Relaxed structures from a DFT study of a free-standing (010) film of 4 cation layers cut from non-polar orthorhombic (Pbcn) Hf0.5Zr0.5O2; indexed on a 4.9 × 5.7 × 5.2 Å cell, Hf and Zr in alternate planes, bare

They can include metastable forms, forms that only their symmetry keeps from distorting, and reference structures, such as a clean host or a free molecule. Many lattices were held, and may come from another functional. Learned potentials proposed many of the starting structures, and made any amorphous part.

A film (4 Hf, 16 O and 4 Zr atoms), relaxed in r2SCAN+rVV10:
24
Lattice="4.9491 0 0 0 5.2088 0 0 0 24.1" pbc="T T F"
O 1.22 0.142 6.978
O 3.72 2.447 6.979
Zr 4.945 3.899 7.652
Hf 2.47 1.294 8.066
O 1.326 2.887 8.7
O 3.613 4.91 8.699
O 1.337 0.315 9.762
O 3.601 2.272 9.763
Hf 2.469 3.898 10.313
Zr 4.944 1.294 10.946
O 1.131 2.964 11.498
O 3.809 4.832 11.498
O 1.115 0.344 12.597
O 3.825 2.244 12.597
Hf 4.944 3.898 13.133
Zr 2.47 1.294 13.774
O 1.325 2.938 14.325
O 3.614 4.859 14.324
O 1.328 0.287 15.411
O 3.611 2.302 15.411
Hf 2.471 3.899 16.032
Zr 4.945 1.295 16.457
O 1.222 2.75 17.122
O 3.719 5.048 17.121

A film (4 Hf, 16 O and 4 Zr atoms), relaxed in r2SCAN+rVV10:
24
Lattice="4.9491 0 0 0 5.2088 0 0 0 24.1" pbc="T T F"
O 1.202 0.117 6.987
O 3.748 2.495 6.987
Hf 0 3.91 7.727
Zr 2.475 1.306 8.034
O 1.329 2.883 8.734
O 3.62 4.937 8.735
O 1.319 0.294 9.759
O 3.63 2.316 9.759
Hf 2.475 3.91 10.341
Zr 0 1.305 10.939
O 1.141 2.959 11.517
O 3.807 4.86 11.518
O 1.126 0.343 12.585
O 3.824 2.267 12.585
Hf 0 3.909 13.141
Zr 2.475 1.304 13.759
O 1.328 2.94 14.325
O 3.622 4.879 14.327
O 1.329 0.289 15.394
O 3.62 2.32 15.394
Hf 2.474 3.908 16.026
Zr 4.948 1.303 16.439
O 1.226 2.754 17.112
O 3.721 5.062 17.113
